Relaxed point defects in In2Ge2O7 (Fd-3m)

Each is one defect in a periodic cell, named by the atoms that it adds and removes. Nearby atoms may have rearranged, and its site needn't be the most stable one. Unless it was free, the lattice is the bulk crystal's, which may come from another functional.

O in place of one Ge atom (Ge15In16O57, charge -4), loosely relaxed in r2SCAN:
88
Lattice="0 9.7382 0 -9.7382 0 0 0 0 9.7382" pbc="T T T"
Ge -2.286 2.527 0.048
In -2.401 7.332 0.022
Ge -7.219 7.455 0.052
In -4.785 4.968 0.186
O -0.978 3.668 0.782
O -6.062 8.754 0.767
O -5.542 1.477 0.982
O -8.241 4.218 0.958
O -0.696 6.239 1.008
O -3.495 9.042 0.993
O -8.486 1.258 1.137
O -1.622 1.265 1.278
O -3.495 3.237 1.284
O -6.495 6.244 1.281
O -3.577 6.161 1.326
O -8.46 8.122 1.3
O -1.134 8.599 1.674
O -5.854 3.882 1.866
Ge -4.815 2.445 2.441
In -0.062 2.383 2.414
Ge -7.296 4.916 2.435
Ge -0.035 7.263 2.42
In -7.296 9.707 2.375
Ge -2.476 9.697 2.409
In -2.677 4.797 2.742
In -4.941 7.049 2.755
O -3.869 0.962 3.056
O -8.776 5.858 3.055
O -6.223 1.587 3.39
O -8.158 3.493 3.365
O -1.317 6.489 3.54
O -3.242 8.415 3.528
O -1.383 0.717 3.737
O -3.926 3.367 3.724
O -1.21 3.605 3.687
O -6.379 5.81 3.722
O -6.133 8.532 3.678
O -9.028 8.323 3.773
O -8.654 1.058 3.922
O -3.715 6.016 4.138
Ge -7.432 2.312 4.655
In -4.935 0.056 4.81
In -9.685 4.813 4.806
Ge -2.526 7.215 4.789
Ge -0.088 9.647 4.86
In -2.499 2.543 5.028
In -7.219 7.249 5.011
O -6.209 3.563 5.147
O -1.308 8.449 5.612
O -6.705 1.022 5.769
O -8.736 3.034 5.754
O -1.683 6.04 6.006
O -3.717 8.064 5.989
O -3.725 1.178 6.084
O -8.57 6.02 6.084
O -0.822 1.124 6.16
O -8.631 8.93 6.179
O -3.614 3.976 6.269
O -5.776 6.14 6.257
O -6.339 3.417 6.571
O -1.189 3.647 6.565
O -6.109 8.561 6.562
Ge -7.283 0.062 7.242
Ge -9.688 2.466 7.236
In -0.072 7.265 7.218
In -2.477 9.674 7.212
Ge -2.427 4.883 7.291
Ge -4.868 7.323 7.28
In -4.646 2.601 7.492
In -7.145 5.111 7.493
O -8.423 1.329 7.991
O -3.539 6.214 8.084
O -5.976 0.898 8.345
O -8.853 3.776 8.336
O -1.101 5.66 8.41
O -4.09 8.654 8.391
O -1.196 8.55 8.488
O -1.048 1.745 8.604
O -8.001 8.706 8.618
O -3.053 3.83 8.718
O -5.924 6.69 8.708
O -5.952 3.79 8.814
O -3.5 1.321 8.918
O -8.435 6.255 8.917
In -7.277 2.475 9.646
In -9.71 0.034 9.698
Ge -4.8 0.123 9.657
Ge -9.621 4.939 9.664

O in place of one Ge atom (Ge15In16O57, charge -3, atomic moments summing to 0.9 μB), loosely relaxed in r2SCAN:
88
Lattice="0 9.7382 0 -9.7382 0 0 0 0 9.7382" pbc="T T T"
In -2.409 7.329 0.049
Ge -2.261 2.503 0.051
In -4.773 4.962 0.137
Ge -7.24 7.482 0.065
O -0.934 3.624 0.757
O -6.106 8.799 0.762
O -8.213 4.24 0.93
O -5.513 1.515 0.951
O -0.72 6.199 1.04
O -3.536 9.019 1.029
O -8.477 1.264 1.135
O -1.61 1.225 1.265
O -3.45 3.223 1.311
O -3.595 6.145 1.333
O -6.515 6.294 1.342
O -8.507 8.135 1.286
O -1.182 8.553 1.688
O -5.831 3.904 1.827
Ge -4.806 2.444 2.42
In -0.075 2.373 2.401
Ge -7.301 4.912 2.417
Ge -0.054 7.249 2.428
In -7.337 9.685 2.391
Ge -2.49 9.681 2.42
In -2.695 4.791 2.758
In -4.949 7.035 2.766
O -3.873 0.965 3.06
O -8.763 5.866 3.063
O -8.154 3.484 3.339
O -6.232 1.598 3.369
O -1.316 6.478 3.58
O -3.258 8.421 3.573
O -1.387 0.702 3.735
O -3.962 3.355 3.749
O -1.216 3.594 3.677
O -6.151 8.51 3.681
O -6.393 5.727 3.784
O -9.042 8.333 3.761
O -8.664 1.056 3.923
O -3.738 6.004 4.151
Ge -7.457 2.296 4.611
In -4.921 0.03 4.807
In -9.715 4.827 4.805
Ge -2.543 7.203 4.815
Ge -0.096 9.645 4.866
In -2.48 2.507 5.015
O -6.117 3.619 5.043
In -7.252 7.267 5.02
O -1.309 8.447 5.63
O -6.663 1.1 5.774
O -8.659 3.084 5.759
O -1.71 6.037 6.025
O -3.721 8.033 6.019
O -0.796 1.145 6.143
O -3.711 1.152 6.085
O -8.599 6.034 6.091
O -8.608 8.95 6.159
O -3.588 3.92 6.276
O -5.84 6.157 6.287
O -6.211 3.548 6.398
O -1.151 3.667 6.551
O -6.088 8.594 6.554
Ge -7.271 0.087 7.229
Ge -9.663 2.478 7.221
In -0.094 7.274 7.232
In -2.471 9.662 7.232
Ge -2.427 4.87 7.299
Ge -4.881 7.32 7.304
In -4.614 2.557 7.516
In -7.204 5.131 7.531
O -8.379 1.372 7.975
O -3.585 6.164 8.1
O -5.942 0.911 8.325
O -8.843 3.807 8.319
O -1.122 5.654 8.425
O -4.097 8.63 8.417
O -1.205 8.543 8.508
O -1.028 1.737 8.583
O -8.001 8.727 8.602
O -5.957 3.789 8.714
O -3.042 3.804 8.729
O -5.943 6.697 8.741
O -3.47 1.287 8.93
O -8.465 6.286 8.937
In -9.707 0.036 9.696
Ge -4.799 0.117 9.667
In -7.257 2.485 9.655
Ge -9.63 4.942 9.668
